Relaxed crystal structures

ZnAu3GaSe4 (P4/nmm), relaxed in r2SCAN+rVV10:
{"group": "P4/nmm", "origin": 2, "cell": {"a": 8.556, "c": 5.756}, "sites": [["Zn", "2a", 0.75, 0.25, 0], ["Au", "2c", 0.25, 0.25, 0.348], ["Au", "4e", 0, 0, 0.5], ["Ga", "2c", 0.25, 0.25, 0.9365], ["Se", "8i", 0.25, 0.5261, 0.7424]]}

ZnAu3GaSe4 (P2), relaxed in r2SCAN+rVV10:
{"group": "P2", "cell": {"a": 5.28, "b": 6.178, "c": 6.645, "beta": 88.34}, "sites": [["Zn", "1a", 0, 0, 0], ["Ga", "1c", 0.5, 0.5348, 0], ["Au", "1d", 0.5, 0.2079, 0.5], ["Au", "1b", 0, 0.36, 0.5], ["Au", "1d", 0.5, 0.7547, 0.5], ["Se", "2e", 0.2582, 0.2579, 0.1928], ["Se", "2e", 0.7884, 0.7213, 0.2112]]}

ZnAu3GaSe4 (Cm), relaxed in r2SCAN+rVV10:
{"group": "Im", "cell": {"a": 6.476, "b": 3.801, "c": 132.049, "beta": 91.11}, "sites": [["Au", "2a", 0.35, 0, 0.0298], ["Au", "2a", 0.6474, 0.5, 0.0237], ["Au", "2a", 0.9551, 0, 0.0189], ["Au", "2a", 0.2518, 0.5, 0.0143], ["Au", "2a", 0.5506, 0, 0.0083], ["Au", "2a", 0.8568, 0.5, 0.0032], ["Au", "2a", 0.1537, 0, 0.9979], ["Au", "2a", 0.4599, 0.5, 0.9928], ["Au", "2a", 0.7587, 0, 0.9868], ["Au", "2a", 0.0555, 0.5, 0.9821], ["Au", "2a", 0.363, 0, 0.9774], ["Au", "2a", 0.6607, 0.5, 0.9713], ["Au", "2a", 0.714, 0, 0.0486], ["Au", "2a", 0.2552, 0.5, 0.0449], ["Se", "2a", 0.8888, 0.5, 0.0395], ["Se", "2a", 0.5368, 0.5, 0.0575], ["Au", "2a", 0.9232, 0.5, 0.0756], ["Au", "2a", 0.4227, 0, 0.076], ["Se", "2a", 0.0956, 0, 0.0664], ["Se", "2a", 0.7562, 0, 0.0849], ["Au", "2a", 0.1304, 0, 0.1039], ["Au", "2a", 0.6083, 0.5, 0.1048], ["Se", "2a", 0.2983, 0.5, 0.0944], ["Se", "2a", 0.9511, 0.5, 0.1127], ["Au", "2a", 0.2965, 0.5, 0.9524], ["Au", "2a", 0.7553, 0, 0.9562], ["Se", "2a", 0.1219, 0, 0.9616], ["Se", "2a", 0.4739, 0, 0.9436], ["Au", "2a", 0.0879, 0, 0.9254], ["Au", "2a", 0.589, 0.5, 0.925], ["Se", "2a", 0.9157, 0.5, 0.9345], ["Se", "2a", 0.2554, 0.5, 0.9161], ["Au", "2a", 0.8768, 0.5, 0.8964], ["Au", "2a", 0.3881, 0, 0.897], ["Se", "2a", 0.7154, 0, 0.9061], ["Se", "2a", 0.0599, 0, 0.8878], ["Zn", "2a", 0.0933, 0.5, 0.1306], ["Se", "2a", 0.4529, 0.5, 0.1277], ["Zn", "2a", 0.5479, 0, 0.1377], ["Se", "2a", 0.9362, 0, 0.1389], ["Ga", "2a", 0.0682, 0, 0.1562], ["Se", "2a", 0.444, 0, 0.1556], ["Zn", "2a", 0.5774, 0.5, 0.1658], ["Se", "2a", 0.9592, 0.5, 0.1659], ["Se", "2a", 0.4304, 0.5, 0.1822], ["Ga", "2a", 0.5865, 0, 0.1913], ["Se", "2a", 0.9511, 0, 0.1897], ["Ga", "2a", 0.1009, 0, 0.206], ["Se", "2a", 0.4612, 0, 0.2081], ["Se", "2a", 0.9412, 0.5, 0.2153], ["Ga", "2a", 0.0921, 0.5, 0.2318], ["Se", "2a", 0.4775, 0.5, 0.2316], ["Ga", "2a", 0.5962, 0, 0.2419], ["Se", "2a", 0.9817, 0, 0.2421], ["Se", "2a", 0.4582, 0, 0.2584], ["Ga", "2a", 0.6254, 0.5, 0.2678], ["Se", "2a", 0.9837, 0.5, 0.2656], ["Ga", "2a", 0.1234, 0.5, 0.2823], ["Se", "2a", 0.4883, 0.5, 0.2841], ["Se", "2a", 0.9731, 0, 0.2914], ["Zn", "2a", 0.1358, 0, 0.3077], ["Se", "2a", 0.5175, 0, 0.3078], ["Ga", "2a", 0.6329, 0.5, 0.3175], ["Se", "2a", 1.0097, 0.5, 0.318], ["Zn", "2a", 0.1377, 0.5, 0.3355], ["Se", "2a", 0.5178, 0.5, 0.3348], ["Zn", "2a", 0.6571, 0, 0.3444], ["Se", "2a", 1.0286, 0, 0.3451], ["Zn", "2a", 0.1485, 0, 0.3632], ["Se", "2a", 0.5279, 0, 0.3613], ["Zn", "2a", 0.6904, 0.5, 0.3695], ["Se", "2a", 1.0507, 0.5, 0.373]]}

ZnAu3GaSe4 (P1), relaxed in r2SCAN+rVV10:
{"group": "P1", "cell": {"a": 6.791, "b": 7.426, "c": 6.233, "alpha": 60.23, "beta": 88.71, "gamma": 57.62}, "sites": [["Zn", "1a", 0, 0, 0.25], ["Ga", "1a", -0.015, -0.0798, 0.7718], ["Au", "1a", 0.5036, -0.0669, 0.0203], ["Au", "1a", 0.4975, -0.0679, 0.5214], ["Au", "1a", -0.042, 0.445, 0.0124], ["Se", "1a", 0.0603, 0.202, 0.8168], ["Se", "1a", 0.95, 0.6775, 0.1892], ["Se", "1a", 0.6402, 0.2046, 0.3785], ["Se", "1a", 0.3363, 0.677, 0.6645]]}

Au5Se2 (P21/m), no spin, relaxed in r2SCAN+rVV10:
{"group": "P2_1/m", "cell": {"a": 6.515, "b": 3.721, "c": 24.015, "beta": 91.62}, "sites": [["Au", "2e", 0.3346, 0.25, 0.1637], ["Au", "2e", 0.6353, 0.75, 0.1298], ["Au", "2e", 0.9442, 0.25, 0.103], ["Au", "2e", 0.243, 0.75, 0.0768], ["Au", "2e", 0.5434, 0.25, 0.0434], ["Au", "2e", 0.8505, 0.75, 0.0147], ["Au", "2e", 0.697, 0.25, 0.2688], ["Au", "2e", 0.2369, 0.75, 0.2477], ["Se", "2e", 0.8715, 0.75, 0.2179], ["Se", "2e", 0.5173, 0.75, 0.3175], ["Au", "2e", 0.9001, 0.75, 0.4202], ["Au", "2e", 0.4, 0.25, 0.4213], ["Se", "2e", 0.0725, 0.25, 0.3692], ["Se", "2e", 0.7299, 0.25, 0.4719]]}

Zn2Ga2Se5 (Pm), no spin, relaxed in r2SCAN+rVV10:
{"group": "Pm", "cell": {"a": 6.708, "b": 3.863, "c": 15.991, "beta": 89.88}, "sites": [["Se", "1a", 0.333, 0, 0], ["Se", "1b", 0.8344, 0.5, 0.004], ["Ga", "1a", 0.008, 0, 0.0587], ["Zn", "1b", 0.4935, 0.5, 0.06], ["Se", "1a", -0.0002, 0, 0.2124], ["Se", "1b", 0.4989, 0.5, 0.214], ["Ga", "1a", 0.6599, 0, 0.2984], ["Ga", "1b", 0.1702, 0.5, 0.2982], ["Se", "1a", 0.3287, 0, 0.3843], ["Se", "1b", 0.8341, 0.5, 0.3823], ["Zn", "1a", 0.3336, 0, 0.5361], ["Zn", "1b", 0.8281, 0.5, 0.5342], ["Se", "1a", -0.0029, 0, 0.5912], ["Se", "1b", 0.4981, 0.5, 0.5905], ["Ga", "1a", -0.0102, 0, 0.7459], ["Zn", "1b", 0.5056, 0.5, 0.7442], ["Se", "1a", 0.6655, 0, 0.8046], ["Se", "1b", 0.1639, 0.5, 0.7998]]}

ZnAu3GaSe4 (Pm), relaxed in r2SCAN+rVV10:
{"group": "Pm", "cell": {"a": 6.696, "b": 3.807, "c": 63.063, "beta": 88.95}, "sites": [["Au", "1a", 0, 0, 0.0703], ["Au", "1b", 0.3884, 0.5, 0.0605], ["Au", "1a", 0.6675, 0, 0.0469], ["Au", "1b", 0.9715, 0.5, 0.0381], ["Au", "1a", 0.274, 0, 0.0292], ["Au", "1b", 0.5703, 0.5, 0.0155], ["Au", "1a", 0.8801, 0, 0.0057], ["Au", "1b", 0.1853, 0.5, 0.9963], ["Au", "1a", 0.4936, 0, 0.9839], ["Au", "1b", 0.7903, 0.5, 0.9724], ["Au", "1a", 0.1015, 0, 0.9648], ["Au", "1b", 0.3977, 0.5, 0.9524], ["Au", "1a", 0.6851, 0, 0.9399], ["Au", "1b", 1.0271, 0.5, 0.9335], ["Se", "1a", 0.3538, 0, 0.0881], ["Se", "1b", 0.8468, 0.5, 0.0985], ["Zn", "1a", 0.6145, 0, 0.1158], ["Ga", "1b", 1.0649, 0.5, 0.1284], ["Se", "1a", 0.8941, 0, 0.1457], ["Se", "1b", 0.4115, 0.5, 0.1379], ["Zn", "1a", 0.915, 0, 0.1837], ["Zn", "1b", 0.4006, 0.5, 0.1763], ["Se", "1a", 0.2509, 0, 0.1942], ["Se", "1b", 0.7251, 0.5, 0.1957], ["Zn", "1a", 0.2358, 0, 0.2328], ["Ga", "1b", 0.7193, 0.5, 0.2342], ["Se", "1a", 0.5556, 0, 0.25], ["Se", "1b", 1.0555, 0.5, 0.2475], ["Ga", "1b", 1.0566, 0.5, 0.2908], ["Se", "1a", 0.8454, 0, 0.2969], ["Se", "1b", 0.3942, 0.5, 0.2968], ["Zn", "1a", 0.8554, 0, 0.3366], ["Ga", "1b", 0.3662, 0.5, 0.335], ["Se", "1a", 0.1932, 0, 0.3506], ["Se", "1b", 0.6837, 0.5, 0.3513], ["Au", "1b", 0.7049, 0.5, 0.4154], ["Au", "1a", 1.205, 0, 0.4157], ["Se", "1a", 0.8882, 0, 0.3978], ["Se", "1a", 0.5235, 0, 0.4334], ["Au", "1a", 0.8791, 0, 0.4744], ["Au", "1b", 0.3791, 0.5, 0.4743], ["Se", "1b", 1.0596, 0.5, 0.4561], ["Se", "1b", 0.6976, 0.5, 0.4926], ["Au", "1b", 1.0564, 0.5, 0.5326], ["Au", "1a", 0.5564, 0, 0.5325], ["Se", "1a", 0.237, 0, 0.5143], ["Se", "1a", 0.8753, 0, 0.5508], ["Au", "1a", 0.2343, 0, 0.5905], ["Au", "1b", 0.7343, 0.5, 0.5907], ["Se", "1b", 0.4158, 0.5, 0.5723], ["Se", "1b", 1.054, 0.5, 0.6088], ["Au", "1b", 0.4096, 0.5, 0.649], ["Au", "1a", 0.9077, 0, 0.6493], ["Se", "1a", 0.5919, 0, 0.6312], ["Se", "1a", 0.2276, 0, 0.6667], ["Se", "1b", 0.0907, 0.5, 0.7083], ["Se", "1a", 0.6027, 0, 0.7063], ["Zn", "1b", 0.4319, 0.5, 0.7217], ["Ga", "1a", -0.0844, 0, 0.7237], ["Se", "1b", 0.4393, 0.5, 0.761], ["Se", "1a", -0.108, 0, 0.7616], ["Ga", "1a", 0.2315, 0, 0.7689], ["Se", "1b", 0.7159, 0.5, 0.8089], ["Se", "1a", 0.2249, 0, 0.8101], ["Zn", "1b", 0.0409, 0.5, 0.8247], ["Ga", "1a", 0.5576, 0, 0.8257], ["Se", "1b", 0.0414, 0.5, 0.8627], ["Se", "1a", 0.5422, 0, 0.8636], ["Zn", "1b", 0.362, 0.5, 0.8838], ["Ga", "1a", -0.1229, 0, 0.8834], ["Se", "1b", 0.6839, 0.5, 0.9079], ["Se", "1a", 0.1738, 0, 0.9074]]}

ZnAu3GaSe4 (P2/m), relaxed in r2SCAN+rVV10:
{"group": "P2/m", "cell": {"a": 6.373, "b": 3.751, "c": 71, "beta": 90.28}, "sites": [["Au", "1a", 0, 0, 0], ["Au", "2n", 0.6918, 0.5, 0.0098], ["Au", "2m", 0.389, 0, 0.0206], ["Au", "2n", 0.0744, 0.5, 0.0299], ["Au", "2m", 0.7732, 0, 0.0414], ["Au", "2n", 0.4792, 0.5, 0.0512], ["Au", "2m", 0.1616, 0, 0.0584], ["Au", "2n", 1.0147, 0.5, 0.0815], ["Au", "2m", 0.4992, 0, 0.0806], ["Se", "2m", 0.835, 0, 0.0982], ["Zn", "2m", -0.0583, 0, 0.1317], ["Se", "2m", 0.3252, 0, 0.1263], ["Se", "2n", 0.8212, 0.5, 0.1498], ["Ga", "2n", 0.4499, 0.5, 0.1448], ["Se", "2n", 0.2902, 0.5, 0.1761], ["Au", "2m", 0.5122, 0, 0.1889], ["Se", "2n", 0.7328, 0.5, 0.2018], ["Ga", "2n", 0.571, 0.5, 0.2333], ["Se", "2n", 0.2006, 0.5, 0.2287], ["Se", "2m", 0.7013, 0, 0.2511], ["Zn", "2m", 0.0921, 0, 0.2481], ["Se", "2m", 0.2299, 0, 0.2803], ["Au", "2n", 0.01, 0.5, 0.2925], ["Se", "2m", 0.7899, 0, 0.3047], ["Zn", "2m", -0.0729, 0, 0.3368], ["Se", "2m", 0.3182, 0, 0.334], ["Se", "2n", 0.8193, 0.5, 0.3562], ["Ga", "2n", 0.449, 0.5, 0.3517], ["Se", "2n", 0.2872, 0.5, 0.3833], ["Au", "2m", 0.5051, 0, 0.3962], ["Se", "2n", 0.7229, 0.5, 0.4092], ["Ga", "2n", 0.5611, 0.5, 0.4407], ["Se", "2n", 0.1908, 0.5, 0.4362], ["Se", "2m", 0.692, 0, 0.4585], ["Zn", "2m", 0.0831, 0, 0.4557], ["Se", "2m", 0.2202, 0, 0.4878], ["Au", "1f", 0, 0.5, 0.5]]}

ZnAu3GaSe4 (P2/m), relaxed in r2SCAN+rVV10:
{"group": "P2/m", "cell": {"a": 6.262, "b": 3.766, "c": 18.214, "beta": 89.75}, "sites": [["Au", "1a", 0, 0, 0], ["Au", "2n", 0.2479, 0.5, 0.0524], ["Se", "2m", 0.4696, 0, 0.1001], ["Ga", "2m", 0.2986, 0, 0.2205], ["Se", "2m", 0.9224, 0, 0.2002], ["Se", "2n", 0.4192, 0.5, 0.2931], ["Zn", "2n", 0.8117, 0.5, 0.2747], ["Se", "2n", 0.9639, 0.5, 0.3982], ["Au", "2m", 0.7503, 0, 0.4461], ["Au", "1h", 0.5, 0.5, 0.5]]}

ZnAu3GaSe4 (P1), relaxed in r2SCAN+rVV10:
{"group": "P1", "cell": {"a": 6.71, "b": 4.068, "c": 7.863, "alpha": 83.05, "beta": 90, "gamma": 90.57}, "sites": [["Se", "1a", 0, 0, 0], ["Ga", "1a", 0.9152, 0.19, 0.7081], ["Se", "1a", 0.5418, 0.1479, 0.7056], ["Se", "1a", 1.0236, 0.7229, 0.5478], ["Zn", "1a", 0.387, 0.6848, 0.5837], ["Se", "1a", 0.5025, 0.5848, 0.2943], ["Au", "1a", 0.228, 0.3387, 0.1492], ["Au", "1a", 0.7794, 0.3036, 0.1732], ["Au", "1a", 0.4968, 0.9142, 0.0054]]}

ZnAu3GaSe4 (P21), relaxed in r2SCAN+rVV10:
{"group": "P2_1", "cell": {"a": 6.926, "b": 17.418, "c": 7.154, "beta": 90.18}, "sites": [["Zn", "2a", 0.1604, 0, 0.3132], ["Zn", "2a", 0.2298, 0.107, 0.8644], ["Au", "2a", 0.0231, 0.4111, 0.2207], ["Au", "2a", 0.0364, 0.6923, 0.2626], ["Au", "2a", 0.2236, 0.7978, 0.993], ["Au", "2a", 0.2725, 0.7888, 0.5167], ["Au", "2a", 0.475, 0.9089, 0.7568], ["Au", "2a", 0.4919, 0.1839, 0.6964], ["Ga", "2a", 0.3143, 0.3712, 0.8067], ["Ga", "2a", 0.3416, 0.5957, 0.8664], ["Se", "2a", 0.147, 0.702, 0.7552], ["Se", "2a", 0.1955, 0.4915, 0.6846], ["Se", "2a", 0.2223, 0.9971, 0.6599], ["Se", "2a", 0.2267, 0.2677, 0.5946], ["Se", "2a", 0.2708, 0.5874, 0.2007], ["Se", "2a", 0.2765, 0.3254, 0.1186], ["Se", "2a", 0.3159, 0.1122, 0.1873], ["Se", "2a", 0.3299, 0.8777, 0.2539]]}
